Relaxed structures: CuSn with Pd on 2 of 10 Cu sites and Ga on 2 of 10 Sn sites

The cell and atoms relaxed within their starting symmetry. The learned potential PET-MAD chose the sites of any additives.

The crystal (Cu8Ga2Pd2Sn8), relaxed in r2SCAN:
{"group": "C2/c", "cell": {"a": 15.924, "b": 7.015, "c": 6.538, "beta": 91.35}, "sites": [["Cu", "8f", 0.046, 0.2678, 0.5953], ["Cu", "8f", 0.1426, 0.2516, 0.3039], ["Ga", "4e", 0, 0.418, 0.25], ["Pd", "4c", 0.25, 0.25, 0], ["Sn", "8f", 0.0965, 0.0843, 0.9527], ["Sn", "8f", 0.1983, 0.4137, 0.6478]]}
